Relaxed structures from a DFT study of Cu on B's site in free-standing monolayer h-BN

They can include metastable forms and reference structures, such as a clean host or a free molecule. Learned potentials proposed many of the starting structures, and made any amorphous part.

A slab (B80CuN81, charge +2), relaxed in HSE06:
162
Lattice="22.4557 0 0 -11.2278 19.4472 0 0 0 16" pbc="T T F"
Cu 0.025 0.014 7.085
N -0.073 1.718 7.667
N -9.785 18.525 7.678
N 9.891 18.672 7.91
N 2.451 1.416 8.15
B 1.226 2.21 8.093
B -1.301 2.274 8.12
B -9.913 17.182 8.129
B -8.706 19.407 8.094
B 19.946 0.041 8.165
N 19.949 1.481 8.217
N 11.255 16.533 8.233
B 10.008 17.25 8.174
N 7.496 18.741 8.348
N 4.966 1.43 8.437
B 3.71 2.143 8.351
B 18.7 2.184 8.448
N 1.233 3.621 8.386
N 3.722 3.586 8.45
N -1.278 3.663 8.441
N -8.696 16.508 8.44
N 8.75 16.566 8.36
B 7.497 17.293 8.401
N -7.478 18.705 8.373
B 17.468 0.015 8.473
N 17.466 1.452 8.515
B 6.221 2.156 8.538
B 2.49 4.332 8.484
B -0.017 4.355 8.486
N 9.99 14.4 8.544
B 8.747 15.119 8.496
B 11.24 15.101 8.469
N 6.256 16.576 8.522
B -7.465 17.255 8.474
B -6.233 19.437 8.464
B 14.974 0.004 8.622
N 7.471 1.436 8.597
N 14.971 1.445 8.648
B 8.724 2.156 8.645
B 16.215 2.168 8.624
N 6.222 3.592 8.57
N 18.701 3.619 8.585
B 4.977 4.31 8.551
B 7.472 4.314 8.637
B 19.934 4.36 8.604
N 2.489 5.762 8.612
N 4.979 5.751 8.622
N 7.497 14.411 8.582
N 12.485 14.386 8.602
B 6.249 15.133 8.585
B 13.743 15.083 8.608
N -6.229 16.554 8.635
N 3.755 16.573 8.641
B 5.003 17.293 8.571
N -4.993 18.721 8.581
N 5.001 18.735 8.557
B -3.746 19.443 8.618
B 9.98 0.001 8.683
B 12.479 0.001 8.683
N 9.973 1.439 8.674
N 12.473 1.441 8.691
B 11.221 2.158 8.696
B 13.72 2.164 8.693
N 8.721 3.597 8.662
N 11.22 3.599 8.718
N 13.717 3.601 8.733
N 16.212 3.606 8.695
B 9.971 4.319 8.708
B 12.469 4.319 8.749
B 17.452 4.334 8.699
N -2.507 5.784 8.748
N -0.006 5.775 8.657
N 7.475 5.755 8.675
N 9.971 5.757 8.737
B 1.249 6.491 8.682
B 3.738 6.482 8.65
B 6.23 6.477 8.67
B 8.726 6.475 8.721
N 3.741 7.921 8.712
N 6.233 7.917 8.709
N 8.726 7.917 8.743
B 4.991 8.642 8.721
B 7.479 8.638 8.729
N 4.992 10.084 8.735
N 7.484 10.081 8.729
B 6.24 10.807 8.72
B 8.734 10.8 8.728
N 3.75 12.25 8.74
N 6.244 12.248 8.694
N 8.737 12.243 8.684
N 11.229 12.237 8.723
B 12.48 12.947 8.718
B 4.999 12.97 8.697
B 7.49 12.966 8.655
B 9.985 12.959 8.656
N -7.471 14.384 8.743
N 2.505 14.411 8.729
N 5.002 14.413 8.655
B -6.228 15.109 8.735
B 1.258 15.129 8.745
B 3.751 15.131 8.674
N -3.739 16.565 8.726
N -1.243 16.568 8.744
N 1.256 16.57 8.714
B -4.982 17.283 8.651
B -2.489 17.285 8.716
B 0.004 17.287 8.719
B 2.504 17.292 8.671
N -2.497 18.726 8.674
N 0.002 18.728 8.697
N 2.502 18.731 8.659
B 14.961 4.322 8.75
N 12.468 5.759 8.787
N 14.964 5.762 8.809
N 17.458 5.768 8.793
B -1.257 6.499 8.752
B 11.218 6.477 8.777
B 13.715 6.482 8.821
B 16.211 6.485 8.834
B 18.7 6.496 8.811
N -1.249 7.93 8.828
N 1.249 7.926 8.76
N 11.221 7.918 8.798
B -0.001 8.648 8.813
B 2.498 8.649 8.752
B 9.974 8.639 8.772
B 12.471 8.636 8.831
N 0.004 10.087 8.839
N 2.499 10.087 8.777
N 9.977 10.079 8.764
N 12.472 10.078 8.826
B 1.254 10.807 8.809
B 3.746 10.807 8.752
B 11.224 10.795 8.776
B 13.721 10.797 8.846
N 1.255 12.249 8.801
N 13.725 12.235 8.805
B 14.976 12.946 8.812
B 0.005 12.967 8.818
B 2.503 12.972 8.758
N -4.984 14.4 8.808
N -2.49 14.407 8.819
N 0.007 14.409 8.789
B -3.738 15.122 8.787
B -1.241 15.129 8.786
N -3.747 7.931 8.875
N 13.717 7.919 8.853
N 16.213 7.923 8.883
B -2.496 8.649 8.872
B 14.964 8.639 8.88
B 17.46 8.648 8.898
N -4.99 10.084 8.915
N -2.492 10.088 8.894
N 14.969 10.079 8.888
B -3.742 10.804 8.904
B -1.245 10.809 8.868
B 16.22 10.797 8.898
N -6.232 12.237 8.871
N -3.737 12.245 8.887
N -1.242 12.248 8.857
B -4.985 12.961 8.861
B -2.489 12.964 8.859

A slab (B80CuN81), relaxed in HSE06:
162
Lattice="22.4557 0 0 -11.2278 19.4472 0 0 0 16" pbc="T T F"
Cu 0.006 -0.001 7.064
N 9.773 18.6 7.736
N 0.007 1.663 7.77
N -9.808 18.629 7.83
B -1.257 2.212 8.138
B 1.269 2.22 8.131
B 9.941 17.233 8.128
B 8.675 19.436 8.122
N 2.505 1.449 8.205
N 19.959 1.441 8.204
N 11.225 16.557 8.22
B -9.946 17.254 8.168
B -8.683 19.436 8.156
B 3.742 2.162 8.442
B 18.719 2.157 8.443
N -1.255 3.628 8.432
N 1.262 3.635 8.424
N 8.709 16.536 8.407
N -7.457 18.725 8.445
N 7.453 18.719 8.402
B 17.449 -0.001 8.547
N 17.467 1.44 8.547
B 0.003 4.338 8.504
B 11.226 15.127 8.46
N -8.717 16.547 8.458
B -7.475 17.282 8.525
B 7.468 17.275 8.476
B 5.003 0.002 8.574
N 4.992 1.444 8.557
N 3.747 3.604 8.554
N 18.715 3.598 8.563
B -2.499 4.332 8.575
B 2.505 4.337 8.566
N 9.979 14.402 8.564
N 12.473 14.406 8.582
B -8.728 15.117 8.595
B 8.723 15.108 8.56
N 6.23 16.561 8.647
B 14.967 0 8.747
N 7.485 1.442 8.746
N 14.973 1.44 8.739
B 6.237 2.162 8.671
B 16.222 2.16 8.668
N 6.239 3.602 8.703
N 16.221 3.6 8.707
B 4.991 4.321 8.673
B 17.469 4.318 8.681
N -2.496 5.766 8.713
N 0.001 5.769 8.678
N 2.5 5.77 8.707
B -1.247 6.485 8.746
B 1.25 6.486 8.743
N 11.227 12.245 8.726
B 9.981 12.965 8.687
B 12.474 12.968 8.698
N -7.484 14.402 8.728
N 7.479 14.397 8.694
B 6.233 15.121 8.72
N -6.234 16.565 8.69
B -4.988 17.287 8.745
B 4.985 17.284 8.712
N -4.984 18.728 8.707
N 4.983 18.725 8.679
B 7.488 0.001 8.762
B 9.981 0.001 8.839
B 12.475 0.001 8.834
N 9.981 1.441 8.826
N 12.477 1.441 8.823
B 8.732 2.161 8.792
B 11.229 2.161 8.829
B 13.725 2.16 8.79
N 8.734 3.602 8.798
N 11.229 3.601 8.83
N 13.725 3.601 8.8
B 7.486 4.322 8.772
B 9.981 4.322 8.824
B 12.477 4.321 8.825
B 14.973 4.32 8.776
N 4.992 5.762 8.754
N 7.486 5.762 8.805
N 9.982 5.762 8.836
N 12.477 5.762 8.838
N 14.973 5.76 8.81
N 17.468 5.758 8.762
B -3.743 6.483 8.777
B 3.746 6.486 8.771
B 6.238 6.482 8.804
B 8.734 6.482 8.832
B 11.229 6.482 8.843
B 13.725 6.482 8.835
B 16.221 6.48 8.81
N -3.743 7.922 8.847
N -1.247 7.923 8.839
N 1.248 7.924 8.836
N 3.744 7.924 8.842
N 6.239 7.922 8.844
N 8.734 7.923 8.844
N 11.229 7.923 8.845
N 13.724 7.922 8.848
N 16.219 7.921 8.85
B 7.486 8.643 8.849
B 9.981 8.643 8.839
B 12.476 8.644 8.842
N 7.486 10.084 8.847
N 9.981 10.084 8.818
N 12.475 10.084 8.822
B 8.734 10.804 8.812
B 11.228 10.805 8.792
B 13.722 10.806 8.82
N 6.237 12.242 8.835
N 8.733 12.245 8.761
N 13.721 12.247 8.775
B -7.485 12.964 8.788
B 7.483 12.96 8.767
N -4.991 14.406 8.841
N 4.988 14.404 8.813
B -6.237 15.126 8.756
B 3.741 15.125 8.839
N -3.743 16.567 8.831
N 3.741 16.565 8.805
B 2.494 17.286 8.836
N -2.494 18.728 8.826
N 2.494 18.727 8.814
B -4.99 8.643 8.865
B -2.495 8.643 8.868
B 0 8.643 8.866
B 2.496 8.643 8.864
B 4.992 8.643 8.859
B 14.971 8.643 8.854
N -4.991 10.083 8.888
N -2.496 10.083 8.909
N 0 10.083 8.914
N 2.495 10.084 8.905
N 4.991 10.083 8.881
N 14.97 10.084 8.854
B -6.238 10.804 8.868
B -3.743 10.804 8.905
B -1.248 10.804 8.923
B 1.247 10.804 8.92
B 3.743 10.803 8.897
B 6.238 10.802 8.857
N -6.239 12.244 8.852
N -3.744 12.245 8.909
N -1.248 12.245 8.936
N 1.247 12.244 8.932
N 3.742 12.244 8.897
B -4.991 12.965 8.871
B -2.496 12.965 8.921
B -0.001 12.965 8.934
B 2.495 12.964 8.91
B 4.989 12.963 8.851
N -2.496 14.406 8.908
N -0.001 14.406 8.926
N 2.494 14.405 8.894
B -3.744 15.127 8.863
B -1.249 15.126 8.911
B 1.247 15.126 8.903
N -1.248 16.567 8.89
N 1.247 16.566 8.882
B -2.496 17.287 8.852
B -0.001 17.287 8.88
N 0 18.728 8.859

A slab (B80CuN81, charge -1, net moment 1 μB), relaxed in r2SCAN+rVV10:
162
Lattice="22.4948 0 0 -11.2474 19.4811 0 0 0 16" pbc="T T F"
Cu 22.44 0.03 7.007
N 0.062 1.788 7.433
N 9.725 18.531 7.427
N -9.87 18.685 7.783
N 20.021 1.426 7.934
B -1.21 2.239 7.873
B 1.269 2.277 7.949
B 9.907 17.242 7.944
B 8.7 19.406 7.871
B 2.514 0.001 8.041
B 12.501 17.302 8.038
N 2.509 1.476 8.073
N 11.221 16.569 8.067
B 18.79 2.137 8.233
N -1.248 3.64 8.323
N -8.746 16.576 8.321
N 7.468 18.739 8.325
N -7.482 18.765 8.325
N 17.514 1.433 8.387
B 3.734 2.169 8.366
N 18.761 3.594 8.383
N 1.272 3.664 8.406
B 11.234 15.161 8.357
N 8.709 16.545 8.404
B -7.509 17.321 8.398
B 4.996 0.002 8.47
N 4.996 1.449 8.482
B 16.271 2.153 8.513
N 3.753 3.617 8.541
N 16.257 3.599 8.53
B -2.489 4.331 8.455
B 0.006 4.347 8.47
B 17.517 4.311 8.508
N 9.99 14.42 8.532
N 12.489 14.427 8.47
B 13.742 15.151 8.46
B 7.484 17.3 8.471
B 6.25 19.469 8.46
N 15.009 1.438 8.623
B 6.238 2.163 8.612
B 2.506 4.349 8.588
B 15.011 4.319 8.613
N -2.498 5.773 8.64
N 15.004 5.765 8.65
N 17.505 5.761 8.612
B 12.491 12.995 8.597
N -7.501 14.427 8.593
B 8.732 15.134 8.584
B -6.257 15.157 8.63
N -6.254 16.596 8.566
B -5.009 17.319 8.636
N -4.999 18.761 8.604
N 4.997 18.755 8.649
B 7.492 -0.001 8.676
N 7.495 1.443 8.674
N 9.999 1.442 8.745
N 12.504 1.44 8.728
B 8.745 2.161 8.721
B 11.252 2.16 8.735
B 13.76 2.158 8.67
N 6.249 3.608 8.675
N 8.75 3.606 8.738
N 11.252 3.604 8.729
N 13.755 3.602 8.657
B 4.994 4.327 8.675
B 7.496 4.326 8.74
B 10 4.325 8.748
B 12.505 4.323 8.701
N 0.001 5.783 8.698
N 12.503 5.767 8.713
B -3.744 6.488 8.672
B -1.249 6.492 8.729
B 13.755 6.487 8.693
B 16.257 6.483 8.658
N 13.751 7.931 8.714
N 16.25 7.93 8.71
B 12.5 8.656 8.734
B 15.001 8.654 8.717
N 12.498 10.098 8.721
N 14.997 10.098 8.724
B -6.25 10.823 8.746
B 11.248 10.824 8.726
B 13.746 10.825 8.701
N -6.251 12.265 8.73
N 11.245 12.262 8.66
N 13.744 12.265 8.656
B 9.996 12.99 8.665
B 14.993 12.99 8.66
N -5.004 14.432 8.733
N -3.755 16.596 8.739
N 6.238 16.586 8.702
B 4.999 17.314 8.737
N -2.502 18.76 8.748
B 3.756 19.477 8.684
B 9.996 -0.002 8.766
N 2.505 5.785 8.777
N 5 5.772 8.798
N 7.5 5.77 8.799
N 10.001 5.769 8.769
B 1.249 6.495 8.8
B 3.75 6.496 8.841
B 6.247 6.49 8.836
B 8.749 6.49 8.804
B 11.252 6.489 8.75
N -3.749 7.934 8.759
N -1.252 7.938 8.838
N 8.75 7.934 8.834
N 11.25 7.933 8.762
B -4.997 8.654 8.752
B -2.501 8.656 8.826
B 10 8.656 8.798
N -5 10.099 8.783
N 9.999 10.098 8.789
B -3.752 10.823 8.83
B 8.749 10.823 8.829
N -3.754 12.267 8.832
N 8.747 12.262 8.791
B -5.004 12.99 8.766
B 7.495 12.983 8.838
N 7.488 14.416 8.775
B 6.246 15.149 8.803
B -3.757 15.155 8.776
N -1.255 16.596 8.844
N 3.746 16.594 8.848
B -2.507 17.317 8.778
B -0.003 17.317 8.845
B 2.5 17.316 8.839
N 0 18.759 8.801
N 2.501 18.758 8.775
B 1.253 19.479 8.77
N 1.248 7.939 8.907
N 3.75 7.939 8.929
N 6.25 7.935 8.898
B -0.003 8.656 8.903
B 2.497 8.657 8.949
B 4.999 8.657 8.938
B 7.499 8.656 8.88
N -2.503 10.101 8.87
N 7.499 10.099 8.896
B -1.254 10.823 8.92
B 6.248 10.821 8.937
N -1.255 12.267 8.927
N 6.246 12.261 8.928
B -2.505 12.989 8.873
N -2.505 14.432 8.852
N -0.005 14.432 8.932
N 4.994 14.428 8.911
B -1.256 15.153 8.878
B 1.246 15.153 8.928
B 3.748 15.153 8.91
N 1.246 16.595 8.883
N -0.004 10.102 8.95
N 2.497 10.102 8.992
N 4.998 10.1 8.973
B 1.246 10.822 8.982
B 3.747 10.822 8.991
N 1.245 12.267 8.988
N 3.746 12.265 8.993
B -0.005 12.988 8.953
B 2.496 12.988 8.984
B 4.998 12.987 8.951
N 2.495 14.431 8.957

A slab (B80CuN81, charge -1, net moment 1 μB), relaxed in HSE06:
162
Lattice="22.4557 0 0 -11.2278 19.4472 0 0 0 16" pbc="T T F"
Cu 22.409 0.027 6.991
N 0.056 1.788 7.447
N 9.707 18.505 7.447
N -9.843 18.648 7.759
B -1.21 2.24 7.891
B 8.682 19.375 7.891
N 19.984 1.427 7.951
B 1.265 2.275 7.958
B 9.89 17.215 7.958
B -9.969 17.272 8.039
B -8.714 19.445 8.039
N 2.504 1.473 8.075
N 11.204 16.543 8.075
B 18.757 2.135 8.252
N -1.248 3.637 8.344
N -8.729 16.548 8.341
N -7.467 18.733 8.342
N 7.454 18.709 8.344
N 17.483 1.433 8.407
B 3.726 2.165 8.373
N 18.728 3.59 8.405
N 1.27 3.658 8.419
B 11.216 15.138 8.37
N 8.695 16.519 8.418
B -7.494 17.292 8.418
B 4.988 0.003 8.487
N 4.987 1.448 8.493
B 16.242 2.151 8.533
N 3.746 3.611 8.55
B -2.486 4.326 8.477
B 0.005 4.341 8.487
B 17.486 4.306 8.531
N 9.974 14.398 8.547
N 12.468 14.404 8.488
B 13.719 15.126 8.483
B 7.471 17.272 8.487
B 6.239 19.437 8.48
N 14.983 1.438 8.641
B 6.227 2.161 8.625
N 16.229 3.595 8.552
B 2.501 4.342 8.599
B 14.984 4.314 8.634
N 17.474 5.753 8.636
B 12.47 12.974 8.617
N -7.487 14.404 8.619
B 8.718 15.11 8.597
N -6.242 16.569 8.59
N -4.99 18.73 8.625
B 7.48 0.001 8.694
N 7.482 1.442 8.689
N 12.482 1.44 8.745
B 8.729 2.159 8.735
B 13.736 2.156 8.688
N 6.238 3.603 8.686
N 11.233 3.6 8.744
N 13.731 3.598 8.676
B 4.984 4.32 8.685
B 12.483 4.317 8.718
N -2.494 5.765 8.663
N 0.001 5.774 8.715
N 12.481 5.759 8.731
N 14.977 5.757 8.672
B -3.737 6.478 8.696
B -1.247 6.482 8.75
B 13.73 6.478 8.715
B 16.228 6.474 8.682
N 13.727 7.92 8.737
N 16.222 7.918 8.736
B 14.975 8.641 8.742
N 12.476 10.083 8.742
N 14.971 10.083 8.749
B 11.228 10.807 8.745
B 13.722 10.808 8.725
N 11.226 12.243 8.678
N 13.72 12.246 8.679
B -7.489 12.969 8.686
B 9.979 12.97 8.681
B -6.245 15.132 8.656
N 6.228 16.559 8.717
B -4.999 17.29 8.659
N 4.988 18.724 8.667
B 3.749 19.445 8.702
B 9.978 0 8.783
B 12.478 -0.001 8.786
N 9.981 1.441 8.76
B 11.232 2.158 8.751
N 8.734 3.601 8.751
B 7.482 4.32 8.752
B 9.982 4.319 8.762
N 2.501 5.776 8.79
N 4.991 5.763 8.81
N 7.487 5.761 8.811
N 9.983 5.761 8.783
B 1.247 6.485 8.816
B 6.236 6.48 8.848
B 8.734 6.481 8.817
B 11.232 6.48 8.767
N -3.742 7.922 8.783
N 8.735 7.922 8.849
N 11.231 7.921 8.78
B -4.988 8.641 8.777
B -2.496 8.642 8.848
B 9.982 8.643 8.814
B 12.479 8.643 8.755
N -4.991 10.084 8.808
N 9.982 10.083 8.806
B -6.239 10.806 8.772
B 8.734 10.807 8.845
N -6.24 12.245 8.756
N 8.732 12.243 8.806
B -4.995 12.969 8.791
N -4.995 14.409 8.758
N 7.476 14.393 8.789
B -3.75 15.13 8.799
B 6.235 15.125 8.817
N -3.748 16.569 8.761
B -2.502 17.288 8.798
B 4.99 17.286 8.754
N -2.497 18.728 8.766
N 0 18.728 8.818
N 2.496 18.727 8.792
B 3.744 6.486 8.854
N -1.25 7.925 8.858
N 1.246 7.927 8.923
N 3.744 7.927 8.944
N 6.239 7.922 8.912
B -0.003 8.643 8.922
B 7.486 8.643 8.894
N -2.498 10.085 8.892
N 7.486 10.083 8.91
B -3.746 10.806 8.854
B -1.252 10.805 8.94
N -3.747 12.247 8.855
N -1.252 12.247 8.947
N 6.235 12.242 8.943
B -2.501 12.968 8.894
B 7.483 12.962 8.852
N -2.501 14.408 8.873
N 4.986 14.405 8.926
B -1.253 15.129 8.898
B 1.244 15.128 8.945
B 3.742 15.128 8.926
N -1.252 16.568 8.862
N 1.245 16.568 8.9
N 3.74 16.567 8.864
B -0.003 17.288 8.862
B 2.495 17.288 8.855
B 2.493 8.643 8.965
B 4.99 8.643 8.953
N -0.004 10.086 8.969
N 2.493 10.086 9.008
N 4.99 10.084 8.988
B 1.244 10.805 8.999
B 3.741 10.805 9.007
B 6.238 10.804 8.952
N 1.243 12.247 9.006
N 3.74 12.246 9.009
B -0.005 12.967 8.971
B 2.492 12.967 9.001
B 4.989 12.966 8.966
N -0.005 14.408 8.95
N 2.491 14.407 8.973

A slab (B80CuN81, charge -2), relaxed in r2SCAN+rVV10:
162
Lattice="22.4948 0 0 -11.2474 19.4811 0 0 0 16" pbc="T T F"
Cu 0.031 0.017 6.929
N -0.031 1.784 7.459
N -9.719 18.562 7.462
N 9.813 18.652 7.689
B 1.218 2.238 7.918
B -8.701 19.416 7.919
N 2.491 1.438 7.996
B -1.247 2.257 7.962
B -9.916 17.272 7.965
B 9.965 17.304 8.026
B 8.721 19.459 8.024
N 19.987 1.465 8.075
N 11.263 16.576 8.078
B 3.708 2.141 8.318
B 18.771 2.158 8.385
N 1.255 3.64 8.402
N -1.266 3.652 8.445
B 11.255 15.177 8.39
N -8.718 16.558 8.447
N 8.734 16.57 8.397
N -7.467 18.747 8.401
N 7.47 18.759 8.394
N 4.987 1.438 8.482
N 17.499 1.446 8.527
N 3.739 3.599 8.484
B -0.002 4.337 8.533
N 10.002 14.431 8.533
B -7.492 17.31 8.532
B 7.503 17.319 8.487
B -6.253 19.472 8.548
B 6.25 19.479 8.545
B 6.225 2.155 8.618
N 6.24 3.603 8.643
N 18.745 3.612 8.559
B -2.498 4.339 8.614
B 2.49 4.329 8.551
B 4.979 4.313 8.621
N 12.501 14.427 8.564
B -8.739 15.148 8.616
B 8.747 15.154 8.551
N 7.488 1.44 8.731
B 16.261 2.16 8.662
N 16.247 3.608 8.708
B 7.485 4.321 8.725
B 17.507 4.322 8.696
N 2.499 5.774 8.747
N 4.992 5.764 8.737
N 11.248 12.266 8.715
B 10.002 13.002 8.671
B 12.496 13 8.701
N 7.496 14.426 8.717
N 6.248 16.594 8.691
N -4.997 18.757 8.741
N 4.994 18.76 8.711
B 15.002 -0.001 8.776
N 9.992 1.442 8.834
N 12.497 1.442 8.84
N 15 1.443 8.751
B 8.735 2.16 8.777
B 11.244 2.162 8.831
B 13.753 2.162 8.798
N 8.741 3.604 8.763
N 11.244 3.606 8.815
N 13.747 3.606 8.799
B 9.991 4.325 8.795
B 12.497 4.326 8.817
B 15.002 4.325 8.782
N -2.503 5.781 8.807
N -0.001 5.779 8.768
N 7.492 5.768 8.767
N 9.994 5.77 8.803
N 12.495 5.771 8.83
N 14.997 5.771 8.832
N 17.497 5.77 8.817
B 1.248 6.488 8.822
B 3.743 6.487 8.793
B 6.238 6.485 8.784
B 8.741 6.49 8.799
B 11.244 6.492 8.824
B 13.748 6.491 8.848
N 6.245 7.932 8.844
N 8.745 7.934 8.822
N 11.245 7.936 8.833
B 7.495 8.656 8.841
B 9.995 8.659 8.823
N 9.997 10.102 8.808
N 12.496 10.102 8.837
B 8.749 10.829 8.809
B 11.247 10.83 8.789
N 8.75 12.269 8.76
N 13.746 12.267 8.82
B 7.5 12.992 8.785
N -7.492 14.422 8.807
B -6.251 15.155 8.85
B 6.254 15.157 8.763
N -6.243 16.591 8.765
B -5.004 17.317 8.816
B 5.006 17.319 8.76
B -3.758 19.479 8.786
B 9.994 -0.001 8.878
B 12.498 0 8.875
B -3.747 6.492 8.865
B -1.248 6.489 8.852
B 16.25 6.489 8.859
N 1.25 7.936 8.938
N 3.748 7.935 8.89
N 13.746 7.936 8.874
N 16.246 7.935 8.921
B 2.499 8.654 8.946
B 4.996 8.654 8.889
B 12.496 8.66 8.851
B 14.996 8.658 8.909
N 4.999 10.1 8.926
N 7.498 10.101 8.852
N 14.995 10.101 8.922
B 6.249 10.824 8.886
B 13.745 10.828 8.863
N 6.249 12.265 8.873
B -7.499 12.99 8.866
B 5.003 12.991 8.912
N 5.001 14.432 8.879
B 3.755 15.155 8.917
N -3.749 16.595 8.931
N 3.751 16.596 8.875
B -2.503 17.318 8.937
B 2.504 17.318 8.905
N -2.501 18.759 8.88
N -0.001 18.76 8.915
N 2.499 18.76 8.863
N -3.75 7.938 8.958
N -1.249 7.937 8.966
B -4.999 8.656 8.964
B -2.498 8.655 8.994
B 0.001 8.654 8.986
N -4.999 10.101 9.002
N -2.499 10.101 9.045
N 0.001 10.101 9.042
N 2.501 10.101 8.997
B -6.25 10.823 8.964
B -3.75 10.822 9.034
B 1.251 10.821 9.032
B 3.751 10.822 8.97
N -6.248 12.264 8.958
N -3.749 12.266 9.044
N 1.252 12.266 9.047
N 3.751 12.266 8.977
B -5.001 12.99 8.993
B 2.503 12.989 9.008
N -4.998 14.43 8.963
N -2.499 14.431 9.037
N 0.002 14.432 9.043
N 2.502 14.432 8.99
B -3.752 15.155 8.981
B -1.25 15.154 9.027
B 1.253 15.154 9.004
N -1.249 16.596 8.989
N 1.251 16.596 8.969
B 0.001 17.318 8.96
B -1.249 10.821 9.057
N -1.248 12.266 9.071
B -2.5 12.989 9.055
B 0.002 12.988 9.057

A slab (B80CuN81, charge -2), relaxed in HSE06:
162
Lattice="22.4557 0 0 -11.2278 19.4472 0 0 0 16" pbc="T T F"
Cu 22.449 0.008 6.864
N 0.003 1.774 7.526
N -9.744 18.583 7.614
N 9.719 18.565 7.572
B -1.224 2.234 8.001
B 1.225 2.238 8.004
B -9.926 17.271 8.041
B 9.912 17.266 8.029
B -8.699 19.405 8.028
B 8.692 19.396 8.013
N 19.957 1.446 8.093
N 2.498 1.451 8.098
N 11.223 16.552 8.121
B 3.707 2.145 8.412
B 18.75 2.141 8.42
B 11.225 15.16 8.438
N -1.258 3.635 8.496
N 1.258 3.637 8.495
N -8.715 16.54 8.488
N 8.709 16.537 8.496
N -7.457 18.723 8.474
N 7.454 18.721 8.483
N 4.984 1.441 8.569
N 17.472 1.439 8.584
N 3.738 3.601 8.579
N 18.718 3.598 8.596
B -0.001 4.324 8.605
B 2.488 4.325 8.644
N 9.979 14.407 8.601
N 12.473 14.408 8.603
B -8.731 15.131 8.646
B 8.727 15.129 8.649
B -7.489 17.288 8.584
B 7.485 17.287 8.594
B -6.243 19.443 8.619
B 6.242 19.441 8.635
B 6.217 2.154 8.696
B 16.24 2.153 8.72
N 6.234 3.6 8.722
B -2.487 4.322 8.655
B 4.973 4.31 8.706
B 17.484 4.308 8.733
B 9.982 12.983 8.731
B 12.471 12.984 8.736
B 7.477 -0.001 8.85
N 7.479 1.44 8.8
N 14.977 1.439 8.824
B 8.723 2.157 8.842
N 8.73 3.6 8.826
N 13.726 3.6 8.849
N 16.223 3.599 8.751
B 7.475 4.316 8.793
B 14.981 4.315 8.823
N 0 5.767 8.839
N 2.496 5.769 8.834
N 4.986 5.759 8.818
N 7.482 5.761 8.831
B 11.227 10.814 8.827
N 8.733 12.248 8.834
N 11.227 12.247 8.758
N 13.72 12.249 8.847
N -7.484 14.402 8.832
N 7.48 14.4 8.831
N -6.237 16.566 8.807
N 6.233 16.564 8.818
N -4.987 18.727 8.801
N 4.986 18.726 8.82
B 9.977 0 8.946
B 14.978 -0.002 8.869
N 9.978 1.44 8.899
N 12.477 1.44 8.91
B 11.228 2.158 8.894
B 13.733 2.157 8.862
N 11.228 3.6 8.869
B 9.977 4.319 8.851
B 12.479 4.318 8.864
N -2.496 5.766 8.853
N 9.979 5.761 8.854
N 12.476 5.761 8.868
N 14.974 5.76 8.866
N 17.47 5.757 8.852
B -3.737 6.476 8.905
B -1.246 6.475 8.911
B 1.245 6.476 8.9
B 3.737 6.479 8.875
B 6.229 6.477 8.855
B 8.728 6.481 8.854
B 11.228 6.482 8.865
B 13.727 6.48 8.881
B 16.227 6.475 8.892
N 6.235 7.922 8.912
N 8.731 7.923 8.875
N 11.228 7.923 8.87
N 13.724 7.923 8.902
B 7.482 8.644 8.903
B 9.979 8.647 8.868
B 12.476 8.647 8.881
B 14.972 8.644 8.937
N 7.484 10.085 8.919
N 9.98 10.086 8.854
N 12.475 10.086 8.866
N 14.969 10.085 8.949
B 8.733 10.813 8.87
B 13.721 10.813 8.89
B -7.488 12.972 8.892
B 7.485 12.971 8.879
B -6.245 15.133 8.883
B 6.241 15.131 8.885
B -5 17.289 8.866
B 4.997 17.288 8.88
N -2.496 18.728 8.943
B 12.478 -0.001 8.954
N -3.743 7.922 9.001
N -1.248 7.922 9.026
N 1.247 7.923 9.013
N 3.742 7.924 8.967
N 16.219 7.921 8.953
B -4.989 8.641 9.001
B -2.494 8.639 9.047
B 2.493 8.639 9.022
B 4.987 8.642 8.962
N -4.992 10.084 9.04
N 4.989 10.084 9.003
B -6.239 10.807 8.995
B 6.237 10.806 8.964
N -6.239 12.245 8.988
N 6.236 12.244 8.966
B -4.995 12.97 9.03
B 4.992 12.968 9.013
N -4.993 14.407 9.001
N 4.989 14.406 8.995
B -3.749 15.13 9.03
B 3.746 15.129 9.028
N -3.745 16.568 8.983
N 3.742 16.567 8.991
B -2.501 17.288 8.998
B -0.001 17.288 9.039
B 2.499 17.288 9.007
N -0.001 18.728 8.991
N 2.495 18.727 8.958
B -0.001 8.638 9.054
N -2.497 10.083 9.099
N -0.001 10.084 9.11
N 2.494 10.084 9.075
B -3.745 10.804 9.08
B -1.249 10.802 9.119
B 1.247 10.802 9.107
B 3.742 10.804 9.051
N -3.745 12.246 9.09
N -1.249 12.245 9.136
N 1.247 12.245 9.126
N 3.742 12.245 9.068
B -2.499 12.967 9.111
B -0.001 12.966 9.131
B 2.496 12.966 9.098
N -2.498 14.407 9.094
N -0.002 14.407 9.121
N 2.494 14.406 9.088
B -1.251 15.128 9.094
B 1.248 15.128 9.093
N -1.25 16.568 9.058
N 1.247 16.567 9.061
